Relaxed structures from a DFT study of GaMe3 adsorbed on TiN(111), with a full layer of NH in the places of the next N

They can include metastable forms and reference structures, such as a clean host or a free molecule. Learned potentials proposed many of the starting structures, and made any amorphous part.

A slab (C3GaH21N48O12Ti48), relaxed in r2SCAN+rVV10 with the first 48 atoms held:
133
Lattice="10.3475 0 0 -5.1737 8.9612 0 0 0 31" pbc="T T F"
O 1.725 0 5
O 6.898 0 5
O -0.862 1.494 5
O 4.311 1.494 5
O 1.725 2.987 5
O 6.898 2.987 5
O -0.862 4.481 5
O 4.311 4.481 5
O -3.449 5.974 5
O 1.725 5.974 5
O -0.862 7.468 5
O 4.311 7.468 5
Ti 3.449 0 5.95
Ti 8.623 0 5.95
Ti 0.862 1.494 5.95
Ti 6.036 1.494 5.95
Ti -1.725 2.987 5.95
Ti 3.449 2.987 5.95
Ti 0.862 4.481 5.95
Ti 6.036 4.481 5.95
Ti -1.725 5.974 5.95
Ti 3.449 5.974 5.95
Ti -4.311 7.468 5.95
Ti 0.862 7.468 5.95
N 0 0 7.17
N 5.174 0 7.17
N 2.587 1.494 7.17
N 7.761 1.494 7.17
N 0 2.987 7.17
N 5.174 2.987 7.17
N -2.587 4.481 7.17
N 2.587 4.481 7.17
N 0 5.974 7.17
N 5.174 5.974 7.17
N -2.587 7.468 7.17
N 2.587 7.468 7.17
Ti 1.725 0 8.389
Ti 6.898 0 8.389
Ti -0.862 1.494 8.389
Ti 4.311 1.494 8.389
Ti 1.725 2.987 8.389
Ti 6.898 2.987 8.389
Ti -0.862 4.481 8.389
Ti 4.311 4.481 8.389
Ti -3.449 5.974 8.389
Ti 1.725 5.974 8.389
Ti -0.862 7.468 8.389
Ti 4.311 7.468 8.389
N 3.448 0 9.612
N 8.626 -0.001 9.613
N 0.86 1.496 9.613
N 6.035 1.491 9.611
N 3.448 2.987 9.609
N 8.621 2.986 9.608
N 0.861 4.482 9.608
N 6.034 4.48 9.61
N -1.726 5.976 9.611
N 3.453 5.976 9.613
N -4.309 7.469 9.613
N 0.865 7.469 9.609
Ti 2.588 1.493 10.835
Ti 7.764 1.494 10.832
Ti -0.01 2.998 10.837
Ti 5.17 2.985 10.83
Ti 2.587 4.481 10.826
Ti 7.759 4.479 10.829
Ti 0.003 5.981 10.828
Ti 5.183 5.98 10.844
Ti -2.589 7.47 10.84
Ti 2.582 7.47 10.83
Ti -5.17 8.956 10.843
Ti 0.002 8.955 10.837
N 4.312 1.493 12.047
N 1.723 2.991 12.044
N 6.898 2.984 12.049
N -0.867 4.482 12.046
N 4.31 4.481 12.045
N 1.724 5.978 12.048
N 9.483 1.494 12.052
N -3.453 5.98 12.054
N -0.865 7.471 12.051
N 4.331 7.468 12.063
N -3.448 8.952 12.064
N 1.726 8.959 12.053
Ti -1.724 5.938 13.224
Ti 3.445 0.027 13.282
Ti 8.625 0.001 13.288
Ti 0.863 1.505 13.275
Ti 6.029 1.491 13.282
Ti 3.448 3.003 13.286
Ti 8.619 2.982 13.299
Ti 0.86 4.489 13.277
Ti 6.042 4.476 13.277
Ti 3.454 5.982 13.28
Ti 0.855 7.47 13.293
Ti -4.277 7.467 13.357
N 2.587 1.52 14.32
N 5.17 2.987 14.349
N 2.583 4.488 14.349
N 7.758 4.477 14.35
N 5.169 5.96 14.33
N -0.004 0.008 14.355
N 7.758 1.489 14.356
N -0.001 2.99 14.352
N -0.014 5.979 14.351
N 2.586 7.465 14.354
N -0.007 8.958 14.361
N -2.598 7.516 14.515
H -1.802 7.1 15.016
H 2.57 1.451 15.33
H 5.185 5.95 15.343
H 5.151 -0.001 15.377
H 10.33 0.027 15.37
H 7.739 1.478 15.37
H 0.012 2.987 15.367
H 5.163 2.984 15.364
H -2.594 4.518 15.364
H 2.578 4.478 15.364
H 0.032 5.911 15.363
H 2.571 7.444 15.368
Ga -3.051 7.729 16.717
H 1.298 1.29 16.907
H 4.699 7.205 16.87
H -1.375 5.718 17.037
H -0.475 7.246 17.042
H 3.053 1.201 17.18
H 5.639 5.733 17.207
C 2.104 0.672 17.311
C -1.412 6.768 17.343
C 5.624 6.822 17.311
H 1.935 0.607 18.392
H -1.432 6.776 18.438
H 5.569 7.027 18.385

A slab (C3GaH21N48O12Ti48), relaxed in r2SCAN+rVV10 with the first 48 atoms held:
133
Lattice="10.3475 0 0 -5.1737 8.9612 0 0 0 31" pbc="T T F"
O 1.725 0 5
O 6.898 0 5
O -0.862 1.494 5
O 4.311 1.494 5
O 1.725 2.987 5
O 6.898 2.987 5
O -0.862 4.481 5
O 4.311 4.481 5
O -3.449 5.974 5
O 1.725 5.974 5
O -0.862 7.468 5
O 4.311 7.468 5
Ti 3.449 0 5.95
Ti 8.623 0 5.95
Ti 0.862 1.494 5.95
Ti 6.036 1.494 5.95
Ti -1.725 2.987 5.95
Ti 3.449 2.987 5.95
Ti 0.862 4.481 5.95
Ti 6.036 4.481 5.95
Ti -1.725 5.974 5.95
Ti 3.449 5.974 5.95
Ti -4.311 7.468 5.95
Ti 0.862 7.468 5.95
N 0 0 7.17
N 5.174 0 7.17
N 2.587 1.494 7.17
N 7.761 1.494 7.17
N 0 2.987 7.17
N 5.174 2.987 7.17
N -2.587 4.481 7.17
N 2.587 4.481 7.17
N 0 5.974 7.17
N 5.174 5.974 7.17
N -2.587 7.468 7.17
N 2.587 7.468 7.17
Ti 1.725 0 8.389
Ti 6.898 0 8.389
Ti -0.862 1.494 8.389
Ti 4.311 1.494 8.389
Ti 1.725 2.987 8.389
Ti 6.898 2.987 8.389
Ti -0.862 4.481 8.389
Ti 4.311 4.481 8.389
Ti -3.449 5.974 8.389
Ti 1.725 5.974 8.389
Ti -0.862 7.468 8.389
Ti 4.311 7.468 8.389
N 3.448 -0.001 9.612
N 8.624 0 9.611
N 0.862 1.492 9.612
N 6.036 1.494 9.61
N -1.725 2.988 9.609
N 3.449 2.987 9.609
N 0.862 4.481 9.61
N 6.036 4.482 9.611
N -1.726 5.975 9.611
N 3.45 5.975 9.611
N -4.311 7.468 9.613
N 0.862 7.468 9.609
Ti 5.177 0 10.831
Ti 2.587 1.495 10.836
Ti 7.761 1.497 10.831
Ti -0.002 2.99 10.831
Ti 5.172 2.986 10.831
Ti -2.586 4.481 10.835
Ti 2.587 4.479 10.831
Ti 0.002 5.976 10.831
Ti 5.176 5.978 10.842
Ti -2.59 7.469 10.842
Ti 2.586 7.469 10.835
Ti -5.172 8.959 10.842
N 6.897 0.001 12.049
N -0.863 1.494 12.048
N 4.312 1.495 12.049
N 1.725 2.989 12.049
N 6.899 2.986 12.048
N -0.862 4.48 12.049
N 4.311 4.481 12.048
N 1.723 5.974 12.048
N -0.862 7.468 12.048
N -3.452 5.979 12.06
N 4.316 7.468 12.06
N -3.452 8.957 12.06
Ti 3.45 0.011 13.278
Ti 8.618 -0.001 13.277
Ti 0.872 1.501 13.278
Ti 6.038 1.497 13.28
Ti -1.718 2.983 13.284
Ti 3.456 2.999 13.284
Ti 0.864 4.484 13.28
Ti 6.045 4.482 13.278
Ti -1.723 5.97 13.278
Ti 3.445 5.983 13.278
Ti -4.309 7.472 13.334
Ti 0.855 7.471 13.284
N 2.592 1.503 14.345
N -2.582 4.473 14.345
N 2.577 7.469 14.344
N -0.003 0.006 14.365
N 5.17 0.001 14.357
N 7.763 1.491 14.357
N 0.002 2.985 14.357
N 5.176 2.991 14.357
N 2.589 4.485 14.356
N -0.004 5.975 14.356
N 5.17 5.97 14.365
N -2.581 7.469 14.365
H 10.257 0.137 15.367
H 2.589 1.498 15.358
H 7.742 1.493 15.371
H -0.007 2.993 15.371
H 5.169 2.963 15.371
H 2.57 4.465 15.371
H 7.762 4.458 15.358
H 5.086 5.825 15.365
H 0.007 5.959 15.371
H -2.431 7.455 15.368
H 2.565 7.46 15.357
H 0.008 8.959 15.371
H 2.832 0.139 17.062
H 1.3 1.04 17.072
H 6.437 4.926 17.055
H -2.365 5.803 17.079
H 3.59 6.594 17.08
H 3.604 8.372 17.058
Ga 6.015 7.467 17.322
C 1.835 0.192 17.504
C 6.978 5.762 17.504
C 4.057 7.485 17.505
H 1.96 0.393 18.573
H 7.081 5.55 18.573
H 3.822 7.5 18.575

A slab (C3GaH21N48O12Ti48), relaxed in rev-vdW-DF2 with the first 48 atoms held:
133
Lattice="10.362 0 0 -5.181 8.9737 0 0 0 31.0434" pbc="T T F"
O 1.727 0 5.007
O 6.908 0 5.007
O -0.863 1.496 5.007
O 4.317 1.496 5.007
O 1.727 2.991 5.007
O 6.908 2.991 5.007
O -0.863 4.487 5.007
O 4.317 4.487 5.007
O -3.454 5.982 5.007
O 1.727 5.982 5.007
O -0.863 7.479 5.007
O 4.317 7.479 5.007
Ti 3.454 0 5.958
Ti 8.635 0 5.958
Ti 0.863 1.496 5.958
Ti 6.045 1.496 5.958
Ti -1.727 2.991 5.958
Ti 3.454 2.991 5.958
Ti 0.863 4.487 5.958
Ti 6.045 4.487 5.958
Ti -1.727 5.982 5.958
Ti 3.454 5.982 5.958
Ti -4.317 7.479 5.958
Ti 0.863 7.479 5.958
N 0 0 7.18
N 5.181 0 7.18
N 2.591 1.496 7.18
N 7.772 1.496 7.18
N 0 2.991 7.18
N 5.181 2.991 7.18
N -2.591 4.487 7.18
N 2.591 4.487 7.18
N 0 5.982 7.18
N 5.181 5.982 7.18
N -2.591 7.479 7.18
N 2.591 7.479 7.18
Ti 1.727 0 8.401
Ti 6.908 0 8.401
Ti -0.863 1.496 8.401
Ti 4.317 1.496 8.401
Ti 1.727 2.991 8.401
Ti 6.908 2.991 8.401
Ti -0.863 4.487 8.401
Ti 4.317 4.487 8.401
Ti -3.454 5.982 8.401
Ti 1.727 5.982 8.401
Ti -0.863 7.479 8.401
Ti 4.317 7.479 8.401
N 3.455 0 9.624
N 8.634 0 9.624
N 0.864 1.496 9.623
N 6.045 1.495 9.624
N -1.727 2.992 9.622
N 3.454 2.992 9.623
N 0.864 4.488 9.624
N 6.045 4.488 9.623
N -1.726 5.983 9.624
N 3.453 5.984 9.624
N -4.317 7.479 9.622
N 0.864 7.479 9.626
Ti 0.003 0.001 10.848
Ti 2.591 1.499 10.848
Ti -0.001 2.991 10.848
Ti 5.18 2.994 10.848
Ti -2.59 4.486 10.848
Ti 5.184 5.985 10.847
Ti 5.183 0 10.856
Ti 7.773 1.498 10.851
Ti 2.592 4.488 10.851
Ti 0.002 5.986 10.856
Ti -2.591 7.479 10.851
Ti 2.589 7.48 10.856
N 1.726 0.001 12.065
N -0.862 1.497 12.065
N 4.317 1.497 12.065
N 1.728 2.991 12.065
N 6.909 2.993 12.065
N -0.863 4.487 12.065
N 4.319 4.487 12.065
N -3.455 5.983 12.065
N 1.725 5.987 12.074
N -0.859 7.479 12.074
N 4.318 7.479 12.065
N 1.725 8.971 12.075
Ti 3.449 -0.001 13.294
Ti 8.636 0.01 13.294
Ti 0.865 1.498 13.296
Ti 6.052 1.502 13.294
Ti -1.721 3.001 13.299
Ti 3.46 2.987 13.299
Ti 0.871 4.487 13.294
Ti 6.046 4.49 13.296
Ti -1.731 5.989 13.294
Ti 3.456 5.978 13.294
Ti 0.865 7.481 13.341
Ti 6.038 7.481 13.299
N 5.179 0.005 14.388
N 10.359 0.001 14.383
N 2.593 1.493 14.383
N 7.776 1.504 14.373
N 0.002 2.995 14.383
N 5.183 2.989 14.383
N -2.589 4.491 14.383
N 2.595 4.481 14.372
N -0.002 5.979 14.388
N 5.178 5.983 14.383
N -2.598 7.479 14.372
N 2.596 7.479 14.388
H 5.107 0.109 15.403
H 2.575 1.495 15.407
H 7.775 1.503 15.395
H -0.004 2.972 15.407
H 5.176 2.998 15.407
H 2.595 4.466 15.395
H 7.756 4.473 15.407
H -0.07 5.86 15.402
H 5.189 5.969 15.407
H -2.611 7.47 15.395
H 2.722 7.471 15.403
H -5.174 8.972 15.407
H 8.013 0.175 17.201
H 6.449 1.052 17.177
H 1.325 4.93 17.2
H 2.867 5.844 17.177
H -1.552 6.55 17.176
H -1.575 8.342 17.199
Ga 0.861 7.474 17.501
C 7.007 0.226 17.643
C 1.873 5.775 17.642
C -1.116 7.446 17.641
H 7.124 0.465 18.713
H 2.022 5.554 18.713
H -1.382 7.428 18.712

A slab (C3GaH21N48O12Ti48), relaxed in vdW-DF2 with the first 48 atoms held:
133
Lattice="10.6041 0 0 -5.3021 9.1834 0 0 0 31.7688" pbc="T T F"
O 1.768 0 5.124
O 7.069 0 5.124
O -0.883 1.531 5.124
O 4.418 1.531 5.124
O 1.768 3.061 5.124
O 7.069 3.061 5.124
O -0.883 4.592 5.124
O 4.418 4.592 5.124
O -3.535 6.122 5.124
O 1.768 6.122 5.124
O -0.883 7.653 5.124
O 4.418 7.653 5.124
Ti 3.534 0 6.098
Ti 8.837 0 6.098
Ti 0.883 1.531 6.098
Ti 6.186 1.531 6.098
Ti -1.768 3.061 6.098
Ti 3.534 3.061 6.098
Ti 0.883 4.592 6.098
Ti 6.186 4.592 6.098
Ti -1.768 6.122 6.098
Ti 3.534 6.122 6.098
Ti -4.418 7.653 6.098
Ti 0.883 7.653 6.098
N 0 0 7.348
N 5.302 0 7.348
N 2.651 1.531 7.348
N 7.953 1.531 7.348
N 0 3.061 7.348
N 5.302 3.061 7.348
N -2.651 4.592 7.348
N 2.651 4.592 7.348
N 0 6.122 7.348
N 5.302 6.122 7.348
N -2.651 7.653 7.348
N 2.651 7.653 7.348
Ti 1.768 0 8.597
Ti 7.069 0 8.597
Ti -0.883 1.531 8.597
Ti 4.418 1.531 8.597
Ti 1.768 3.061 8.597
Ti 7.069 3.061 8.597
Ti -0.883 4.592 8.597
Ti 4.418 4.592 8.597
Ti -3.535 6.122 8.597
Ti 1.768 6.122 8.597
Ti -0.883 7.653 8.597
Ti 4.418 7.653 8.597
N 3.536 0 9.848
N 8.836 0 9.848
N 0.884 1.531 9.847
N 6.186 1.53 9.848
N -1.767 3.062 9.846
N 3.535 3.062 9.846
N 0.884 4.593 9.848
N 6.186 4.592 9.847
N -1.766 6.123 9.848
N 3.534 6.123 9.848
N -4.418 7.653 9.846
N 0.884 7.653 9.849
Ti 0.004 0 11.1
Ti 5.304 -0.001 11.108
Ti 2.652 1.535 11.1
Ti 7.955 1.533 11.103
Ti -0.002 3.061 11.1
Ti 5.3 3.064 11.1
Ti -2.65 4.59 11.1
Ti 2.653 4.591 11.103
Ti 0.002 6.126 11.108
Ti 5.306 6.125 11.1
Ti -2.652 7.654 11.103
Ti 2.649 7.654 11.108
N 1.767 0.001 12.345
N -0.883 1.532 12.345
N 4.418 1.532 12.344
N 1.768 3.06 12.344
N 7.07 3.062 12.345
N -0.884 4.591 12.344
N 4.419 4.591 12.345
N -3.535 6.122 12.344
N 4.42 7.653 12.344
N 1.766 6.125 12.351
N -0.881 7.653 12.351
N 1.766 9.182 12.351
Ti 8.838 0.01 13.608
Ti 0.885 1.534 13.613
Ti 6.194 1.536 13.609
Ti -1.761 3.071 13.618
Ti 3.541 3.057 13.618
Ti 0.892 4.592 13.609
Ti 6.188 4.595 13.613
Ti -1.77 6.129 13.608
Ti 3.536 6.119 13.608
Ti 0.886 7.656 13.649
Ti 6.18 7.656 13.618
Ti -1.771 9.182 13.608
N 5.3 0.004 14.699
N 10.602 0 14.696
N 2.653 1.528 14.696
N 7.957 1.536 14.688
N 0.002 3.064 14.696
N 5.304 3.059 14.696
N -2.649 4.594 14.696
N 2.655 4.587 14.688
N -0.002 6.119 14.699
N 5.3 6.123 14.696
N -2.657 7.653 14.688
N 2.656 7.653 14.699
H 0.001 0.002 15.716
H 5.248 0.084 15.713
H 2.642 1.526 15.716
H 7.957 1.538 15.707
H 0.002 3.051 15.716
H 5.303 3.063 15.716
H 2.656 4.577 15.706
H 7.944 4.588 15.716
H -0.053 6.03 15.712
H 5.303 6.112 15.716
H -2.665 7.648 15.707
H 2.753 7.649 15.712
H 8.181 0.135 17.621
H 6.637 1.023 17.621
H 1.344 5.09 17.624
H 2.884 5.985 17.617
H -1.546 6.753 17.622
H -1.55 8.534 17.624
Ga 0.891 7.648 17.998
C 7.199 0.213 18.092
C 1.904 5.903 18.091
C -1.126 7.644 18.093
H 7.348 0.473 19.145
H 2.058 5.646 19.144
H -1.424 7.642 19.146
